Relaxed structures: amorphous Zn80Sn12In8 oxide

A learned potential made each cell by melting and quenching, and DFT then relaxed it at 0 K.

A cell of the glass, with its volume free (In4O53Sn5Zn37), relaxed in r2SCAN+rVV10:
99
Lattice="10.747 0 0 0 10.747 0 0 0 10.747" pbc="T T T"
O 0.821 9.954 0.002
Zn 2.595 0.092 0.106
Zn 4.619 3.005 0.077
O 3.228 4.571 0.195
O 8.986 4.878 0.29
Zn 1.754 3.254 0.507
O 5.711 7.157 0.74
Zn 1.196 8.071 0.696
Sn 7.4 6.058 0.82
O 3.092 7.791 0.912
O 8.403 2.244 1.144
Zn 4.032 6.097 1.127
O 6.376 10.167 1.304
Zn 0.459 0.499 1.603
Zn 9.553 3.652 1.714
O 0.56 2.537 1.798
O 5.215 2.197 1.877
Zn 6.202 8.48 2.148
O 2.466 10.675 2.064
In 7.175 1.041 2.163
Zn 9.467 8.57 2.266
O 0.411 7.713 2.376
O 9.652 10.441 2.417
O 7.229 4.825 2.517
O 7.984 7.363 2.473
Zn 2.767 8.753 2.627
Zn 3.835 1.083 2.719
O 4.375 5.251 2.807
Zn 5.732 3.75 2.929
O 9.879 4.808 3.241
O 4.723 8.391 3.325
Zn 3.168 4.071 3.538
Zn 0.504 6.319 3.616
Zn 0.582 3.287 3.68
O 2.681 2.272 3.919
Sn 8.235 5.781 4.025
O 7.773 1.061 4.128
Zn 4.61 6.677 4.118
Zn 9.689 0.369 4.181
O 1.586 4.887 4.32
O 4.9 0.42 4.461
O 2.283 8.557 4.515
O 5.111 3.309 4.783
Zn 4.026 9.455 4.805
O 10.362 2.128 4.87
O 6.523 6.5 4.873
O 9.726 6.903 4.991
Zn 8.439 2.582 5.239
Zn 6.67 0.083 5.496
O 7.928 4.37 5.53
Sn 3.906 1.882 5.558
Zn 5.72 4.833 5.808
O 4.053 5.959 5.835
Zn 9.159 8.591 5.801
Zn 1.318 9.532 5.789
O 10.244 10.225 5.833
Zn 0.995 1.709 6.138
Zn 2.471 4.83 6.08
O 2.541 0.43 6.164
O 7.413 9.204 6.311
Zn 6.131 7.719 6.358
O 4.497 8.754 6.573
O 7.76 1.339 6.719
O 2.594 3.013 6.762
Zn 10.574 6.359 6.755
Zn 3.179 7.356 7.055
O 4.989 1.149 7.168
O 1.653 6.09 7.282
Zn 9.387 0.503 7.484
Zn 7.898 4.954 7.469
O 5.804 4.075 7.617
O 9.665 7.899 7.641
O 1.888 9.035 7.666
In 3.698 10.244 7.798
O 0.208 1.668 7.926
O 6.928 6.664 7.88
Sn 6.495 2.237 7.997
O 9.738 5.138 7.954
Zn 10.117 3.326 8.53
Zn 2.024 2.448 8.591
Sn 7.886 8.411 8.626
O 8.173 3.157 8.668
Zn 5.537 5.574 8.921
O 3.945 6.687 8.904
In 0.229 9.07 8.923
O 9.065 10.065 8.959
O 6.135 9.138 9.091
In 2.141 5.675 9.35
O 0.98 3.915 9.535
Zn 9.802 6.035 9.708
O 3.936 10.03 9.815
O 5.991 1.802 9.875
O 0.676 7.099 9.859
Zn 4.561 8.163 10.122
O 2.908 1.931 10.229
O 8.416 7.374 10.297
Zn 5.851 10.642 10.264
Zn 7.601 3.256 10.52
O 6.176 4.647 10.546

A cell of the glass, with its volume free (In4O55Sn6Zn37), relaxed in r2SCAN+rVV10:
102
Lattice="10.7393 0 0 0 10.7393 0 0 0 10.7393" pbc="T T T"
O 8.191 1.805 0.017
In 5.739 8.949 0.123
Zn 5.56 5.68 0.21
Zn 6.244 2.083 0.333
In 8.689 3.917 0.316
Zn 2.477 4.725 0.324
O 0.112 0.34 0.561
O 6.626 4.102 0.673
Zn 1.706 9.539 0.764
Sn 8.789 10.665 0.845
O 9.204 5.852 0.871
O 1.212 5.979 1.183
O 6.27 7.255 1.198
O 6.789 10.322 1.203
O 2.699 0.548 1.289
Sn 1.133 1.965 1.355
O 3.946 5.664 1.359
O 9.282 8.788 1.539
O 10.287 3.22 1.605
Zn 8.13 7.244 1.714
O 2.653 3.172 2.042
O 5.831 2.062 2.248
Zn 2.649 6.977 2.228
Zn 3.981 1.771 2.312
Zn 10.709 5.048 2.338
O 1.538 8.619 2.435
O 8.765 0.949 2.619
Zn 6.435 3.831 2.687
Zn 6.804 0.563 2.949
Zn 10.461 8.106 2.906
Zn 5.505 6.853 3.006
Zn 3.353 4.554 3.23
O 1.037 1.073 3.379
In 2.45 10.171 3.431
O 8.145 4.154 3.532
Zn 9.53 2.789 3.599
O 4.15 8.118 3.588
O 4.267 0.312 3.728
O 5.297 5.027 3.744
O 10.048 6.369 3.664
O 7.41 7.263 3.796
Zn 10.032 0.212 3.856
O 2.467 6.112 4.052
O 0.384 3.858 4.172
O 9.952 9.166 4.51
Zn 5.288 9.432 4.486
O 6.957 10.368 4.639
Sn 8.325 5.719 4.725
Zn 1.598 2.584 4.884
O 3.496 3.186 4.889
Zn 0.699 5.578 4.993
Zn 8.065 8.804 4.951
O 9.344 1.545 5.226
O 6.124 2.536 5.186
Zn 4.457 1.476 5.252
O 2.275 9.303 5.3
Sn 5.157 4.255 5.648
Sn 3.284 7.409 5.553
Zn 7.486 1.305 5.694
Zn 0.516 8.591 5.82
O 5.174 8.2 6.038
O 6.862 5.364 6.22
O 9.598 5.75 6.247
O 1.361 6.906 6.296
O 1.529 1.421 6.476
O 3.988 5.714 6.465
Zn 10.358 0.706 6.565
O 4.365 0.448 6.883
O 7.959 8.255 6.862
Zn 2.487 10.427 7.003
O 10.48 9.592 7.264
Zn 6.319 7.182 7.356
O 0.993 4.041 7.531
Zn 9.526 7.454 7.533
O 7.281 0.912 7.607
Zn 4.797 9.421 7.586
O 5.186 3.579 7.668
O 3.052 8.547 7.659
Zn 9.875 4.612 7.801
Zn 5.426 1.645 8.016
Zn 1.443 5.935 7.974
Zn 6.908 4.53 8.149
Zn 7.69 9.785 8.136
O 10.312 1.45 8.434
Sn 1.389 2.309 8.401
Zn 4.215 5.211 8.357
Zn 8.455 1.79 8.839
O 10.385 6.346 8.778
O 6.106 8.881 8.84
O 2.08 0.432 8.918
O 8.51 3.816 8.863
O 5.926 6.003 8.979
In 0.12 10.157 9.235
O 2.77 5.875 9.373
Zn 2.786 7.867 9.432
O 8.827 9.944 9.688
O 5.042 1.341 9.854
O 0.974 8.447 10.098
Zn 3.544 0.299 10.211
O 1.667 2.981 10.291
Zn 10.674 6.832 10.665
O 3.677 9.079 10.713

A cell of the glass, with its volume free (In4O53Sn5Zn37), relaxed in r2SCAN+rVV10:
99
Lattice="10.6613 0 0 0 10.6613 0 0 0 10.6613" pbc="T T T"
Zn 9.304 8.47 0.019
O 9.107 1.388 0.148
Zn 3.44 4.841 0.313
O 0.55 8.551 0.283
Sn 4.685 10.427 0.343
O 6.219 1.177 0.507
O 1.912 3.45 0.466
O 3.135 9.127 0.661
Zn 5.121 7.413 0.812
Zn 1.512 10.215 0.83
O 1.991 6.105 0.923
O 3.479 1.291 1.04
In 8.932 3.26 0.965
Zn 6.345 4.778 1.46
Zn 0.291 5.357 1.501
Zn 9.441 0.33 1.738
O 6.7 6.682 1.77
O 8.745 9.181 1.767
O 4.534 4.384 1.959
O 0.65 0.667 2.129
Zn 1.368 2.534 2.096
O 5.471 9.996 2.304
Zn 4.066 2.563 2.412
Zn 6.506 1.08 2.519
O 10.488 3.625 2.501
O 4.138 7.317 2.588
O 7.762 4.021 2.661
Zn 2.333 6.776 2.712
In 6.911 8.518 2.788
Zn 9.996 8.232 2.987
O 8.333 1.222 3.132
O 0.422 6.667 3.058
Zn 4.61 5.66 3.544
Zn 4.106 9.018 3.514
Zn 7.787 5.786 3.56
O 5.34 1.939 3.81
O 2.594 2.239 3.799
O 8.343 7.577 3.945
Zn 1.209 0.635 3.982
In 9.131 3.091 4.053
O 2.742 5.429 4.244
O 2.629 9.938 4.247
O 10.323 9.437 4.545
O 5.674 8.459 4.61
Zn 9.06 0.263 4.664
Zn 3.845 0.888 4.746
O 6.159 5.361 4.768
O 9.296 5.068 4.884
In 0.675 5.703 4.947
O 10.436 1.668 4.961
Zn 5.94 3.34 5.045
Zn 2.964 3.707 5.195
Zn 8.848 8.467 5.611
Zn 1.332 9.226 5.611
O 7.762 3.047 5.794
O 1.156 3.894 5.901
Zn 5.589 6.935 5.925
O 7.896 10.3 6.049
Zn 6.022 9.737 6.086
O 0.982 7.396 6.17
O 4.459 0.133 6.392
O 4.469 3.189 6.39
O 1.591 0.367 6.611
Sn 8.2 4.985 6.598
Sn 0.655 2.167 6.789
O 8.696 7.052 6.83
Zn 8.01 1.441 7.026
O 4.189 6.239 7.085
Zn 2.439 6.839 7.286
O 6.135 8.246 7.368
Zn 4.982 1.608 7.509
O 9.728 1.664 7.808
Zn 4.79 4.588 7.86
O 6.742 5.029 7.92
Zn 2.885 10.327 7.873
O 9.629 4.727 7.953
Zn 10.178 6.739 8.111
O 6.689 1.572 8.415
O 1.639 2.978 8.38
Zn 7.735 8.315 8.358
O 2.882 8.498 8.446
Zn 4.804 7.798 8.657
O 1.263 6.297 8.842
O 4.037 0.709 9.126
Zn 0.574 4.392 9.227
O 8.757 9.807 9.226
Zn 10.207 0.537 9.3
O 4.253 3.542 9.52
Zn 8.187 5.265 9.495
O 8.721 7.101 9.513
O 1.387 0.525 9.768
Zn 7.515 0.435 9.879
Sn 2.695 2.092 9.879
Zn 6.003 2.743 9.868
O 4.062 6.574 10.071
Sn 2.175 7.598 10.207
O 5.746 8.908 10.229
O 7.214 4.013 10.599
O 9.939 4.776 10.645

A cell of the glass, with its volume free (In4O56Sn6Zn38), relaxed in r2SCAN+rVV10:
104
Lattice="10.7803 0 0 0 10.7803 0 0 0 10.7803" pbc="T T T"
O 5.763 0.435 0.061
Zn 9.604 4.577 0.238
Sn 10.64 7.918 0.335
O 8.69 8.449 0.274
O 1.766 7.052 0.424
Sn 5.613 7.169 0.36
Sn 7.38 9.939 0.363
Zn 9.375 1.977 0.821
Zn 1.292 10.758 0.831
O 7.458 3.046 1.078
Zn 1.3 5.226 1.176
O 10.109 6.159 1.26
O 5.985 8.93 1.389
O 8.243 0.438 1.571
Zn 6.415 4.586 1.578
Zn 4.75 10.507 1.632
Zn 4.026 2.763 1.789
O 7.004 6.417 1.84
O 0.108 1.066 1.91
O 2.88 10.294 1.899
O 10.022 3.548 1.989
O 2.273 3.565 2.031
O 4.358 6.857 2.122
O 0.575 8.82 2.089
In 2.634 8.114 2.19
Zn 6.959 1.731 2.536
Zn 8.752 6.383 2.642
O 5.085 1.349 2.758
O 5.028 4.105 2.862
Sn 0.831 2.627 2.994
Zn 9.48 0.332 3.129
O 1.944 6.105 3.104
Zn 6.014 7.465 3.262
Sn 3.739 5.401 3.741
O 8.392 1.867 3.832
Zn 9.062 3.658 3.777
Zn 10.754 8.671 3.883
Zn 2.564 10.697 3.943
O 9.821 7.011 4.106
O 3.429 8.896 4.137
O 6.741 8.937 4.159
O 8.072 5.154 4.329
O 1.225 1.265 4.428
Zn 4.634 2.29 4.514
O 0.18 3.79 4.571
O 5.304 6.217 4.735
O 9.613 10.068 4.684
In 0.661 5.87 4.824
O 3.366 3.77 4.997
Zn 6.412 4.631 5.095
In 5.215 9.82 5.199
O 3.899 0.644 5.278
O 6.225 2.78 5.52
O 1.003 8.562 5.563
Zn 8.088 9.264 5.588
Zn 7.819 1.566 5.674
Zn 8.778 6.352 5.729
O 2.572 6.089 5.761
Zn 2.85 8.085 5.947
Zn 0.183 10.368 6.085
Zn 0.36 2.342 6.164
O 6.88 10.724 6.26
O 10.475 6.072 6.72
Zn 5.868 6.906 6.67
O 7.757 7.644 6.708
O 4.679 8.391 6.703
O 9.331 2.015 6.756
Sn 2.799 4.415 6.904
Zn 3.224 1.102 7.037
O 1.328 0.673 7.207
O 6.251 5.104 7.253
Zn 5.751 3.198 7.368
Zn 0.375 7.88 7.408
O 1.067 3.615 7.537
O 9.877 9.477 7.577
O 3.861 2.901 7.722
Zn 6.448 0.348 8.099
O 2.197 8.498 8.12
O 4.478 0.107 8.264
Zn 8.769 2.786 8.403
Zn 10.64 5.187 8.518
Zn 4.284 8.967 8.5
O 6.854 2.235 8.617
O 3.202 5.499 8.562
In 8.49 8.161 8.679
Zn 1.575 10.241 8.777
Zn 9.755 0.037 8.988
Zn 7.014 5.393 9.042
O 10.329 7.132 9.197
O 7.797 10.198 9.19
O 8.759 4.561 9.252
O 6.721 7.328 9.4
Zn 1.028 2.585 9.458
Zn 2.583 7.093 9.464
O 9.911 1.793 9.731
Zn 4.057 4.307 9.708
Zn 3.98 1.037 9.887
O 2.066 1.011 9.996
O 0.697 4.352 10.217
O 4.132 8.122 10.194
O 0.305 9.736 10.237
Zn 6.362 2.327 10.468
O 5.616 5.195 10.563
O 4.406 2.757 10.687

A cell of the glass, with its volume free (In2O52Sn6Zn37), relaxed in r2SCAN+rVV10:
97
Lattice="10.6532 0 0 0 10.6532 0 0 0 10.6532" pbc="T T T"
Zn 2.296 5.212 0.002
Zn 7.217 6.051 0.149
Zn 9.792 9.167 0.088
Zn 4.856 8.009 0.162
O 0.495 7.505 0.277
O 7.997 2.976 0.392
O 6.777 7.933 0.361
O 2.911 0.903 0.524
Zn 1.171 0.114 0.729
Zn 3.369 2.725 0.66
O 9.942 0.374 0.758
Zn 9.733 3.934 0.84
O 9.083 5.889 0.808
O 5.235 2.744 1.316
O 7.152 0.059 1.598
O 2.873 4.371 1.676
Zn 2.479 7.572 1.719
In 4.939 4.808 1.946
O 4.773 8.952 1.878
O 9.118 8.68 1.998
O 1.928 9.391 1.954
Zn 3.664 10.463 1.955
Sn 10.044 6.954 2.176
Zn 6.917 8.793 2.167
O 6.881 5.311 2.256
Zn 7.683 3.506 2.359
Zn 5.962 1.312 2.458
Zn 9.111 10.641 2.525
O 9.611 3.598 2.736
O 1.188 6.403 2.704
O 3.84 6.547 2.845
O 4.291 0.877 3.454
O 0.282 0.531 3.614
Sn 2.527 5.213 3.722
Zn 4.532 8.172 3.675
Zn 0.158 2.448 3.781
Zn 1.623 9.737 3.807
O 6.732 2.609 3.855
Zn 7.165 6.315 3.868
O 9.174 6.405 3.89
O 6.457 8.087 3.967
Zn 3.41 2.432 4.112
O 1.788 3.396 4.098
O 4.447 4.209 4.093
O 8.327 10.519 4.38
Zn 9.236 4.589 4.844
O 3.343 9.248 4.771
Zn 8.045 1.66 4.915
O 0.616 8.736 5.201
Zn 10.138 10.369 5.242
Zn 4.423 0.131 5.348
Zn 7.15 9.269 5.347
O 9.615 2.772 5.369
O 7.186 5.101 5.449
O 2.204 6.156 5.444
Zn 9.979 7.392 5.457
Sn 5.835 3.565 5.553
O 4.348 2.07 5.923
Zn 2.347 8.012 5.954
O 9.818 5.685 6.418
O 8.409 8.235 6.42
O 5.814 10.111 6.55
O 7.22 2.336 6.637
Zn 1.072 5.292 6.748
O 9.938 0.227 7.045
Zn 9.297 2.216 7.192
O 1.733 3.571 7.184
O 4.845 4.315 7.21
In 7.779 6.34 7.152
Sn 3.551 2.83 7.739
O 3.068 8.399 7.693
Zn 6.407 0.955 7.772
O 5.913 7.055 7.753
Zn 5.018 8.737 7.755
Zn 8.827 9.514 7.901
O 2.674 1.026 8.038
Zn 0.823 0.581 8.176
O 0.916 6.583 8.348
Zn 5.183 5.567 8.624
O 5.151 1.963 8.929
O 10.21 2.104 8.887
O 7.768 0.19 9.027
Zn 0.975 3.369 8.951
O 8.253 5.47 8.976
Sn 1.889 8.073 9.246
O 9.174 8.183 9.233
Zn 3.823 0.424 9.471
O 2.924 3.618 9.601
Sn 9.957 6.33 9.589
O 4.975 9.575 9.571
O 1.058 9.829 9.559
Zn 8.849 1.446 10.179
Zn 6.17 3.072 10.241
O 0.401 4.663 10.278
O 5.558 5.034 10.402
Zn 6.789 9.882 10.392
O 3.155 7.05 10.482

A cell of the glass, with its volume free (In4O52Sn5Zn36), relaxed in r2SCAN+rVV10:
97
Lattice="10.6278 0 0 0 10.6278 0 0 0 10.6278" pbc="T T T"
In 6.627 0.607 0.004
O 4.841 10.137 0.242
O 2.658 3.416 0.34
O 2.073 0.731 0.446
O 7.465 4.987 0.377
O 5.278 2.275 0.55
In 10.568 10.607 0.52
O 1.353 6.003 0.94
Sn 8.963 3.44 0.999
O 8.327 10.468 0.989
O 8.803 7.219 1.087
O 4.443 5.471 1.162
Zn 3.058 6.879 1.257
O 10.255 1.856 1.485
Zn 10.603 7.268 1.488
Zn 3.33 10.299 1.481
Zn 1.513 2.294 1.606
O 6.197 7.928 1.605
O 0.664 9.083 1.738
Zn 6.268 5.971 1.766
Zn 7.964 8.771 1.866
Zn 3.692 3.905 1.991
Zn 5.96 2.089 2.379
O 9.615 4.685 2.417
O 3.364 8.387 2.381
O 7.78 2.625 2.572
Zn 0.865 5.05 2.639
Zn 8.895 0.915 2.815
Zn 5.191 8.848 2.941
O 1.946 3.565 3.117
O 5.511 0.286 3.195
O 2.639 0.173 3.339
O 4.687 3.119 3.432
O 0.604 6.866 3.478
Sn 1.718 8.636 3.502
O 8.389 9.721 3.531
Zn 8.109 4.28 3.633
O 6.596 5.491 3.624
O 10.038 1.635 4.236
Zn 1.127 0.944 4.347
In 4.147 1.325 4.5
Zn 6.781 10.202 4.548
O 5.889 8.436 4.739
O 0.588 9.673 4.726
Zn 5.359 4.441 4.874
Zn 10.085 5.955 4.902
Zn 7.074 6.905 4.991
Zn 2.037 3.663 5.088
Zn 9.303 9.323 5.141
O 2.64 7.94 5.245
O 8.889 4.329 5.387
O 8.935 7.375 5.598
O 2.379 1.81 5.671
O 7.522 0.765 5.809
O 3.561 4.778 5.836
In 9.05 2.24 5.881
O 5.283 2.683 5.974
O 0.889 5.097 5.95
Zn 4.392 8.683 5.953
O 4.707 0.001 6.218
O 6.309 5.667 6.313
Zn 1.142 9.092 6.47
Sn 2.447 6.267 6.655
O 9.846 9.898 6.918
Zn 7.774 4.683 7.023
Zn 3.186 0.831 7.233
Sn 6.172 1.333 7.199
O 10.533 2.502 7.39
Zn 4.194 3.663 7.41
O 3.972 7.435 7.421
Zn 9.727 7.413 7.429
O 7.673 2.785 7.571
O 1.112 7.488 7.595
Zn 0.435 0.649 7.815
Zn 0.196 4.434 7.768
Zn 5.581 6.42 7.911
O 2.041 10.115 7.932
O 9.085 5.599 8.206
O 4.346 1.871 8.387
O 2.204 4.971 8.41
Zn 8.608 9.878 8.473
O 6.856 0.067 8.608
O 5.156 4.636 8.805
Zn 2.617 8.427 8.757
Zn 9.158 2.39 8.931
O 9.236 8.179 9.129
O 9.89 0.561 9.33
O 6.501 7.296 9.325
Zn 3.736 5.426 9.843
Sn 8.272 6.587 9.9
O 10.158 3.855 10.018
Zn 6.212 3.684 10.108
O 3.523 7.459 10.076
Zn 3.579 1.79 10.215
Zn 1.282 4.581 10.225
O 7.776 2.422 10.321
Zn 5.3 8.307 10.464
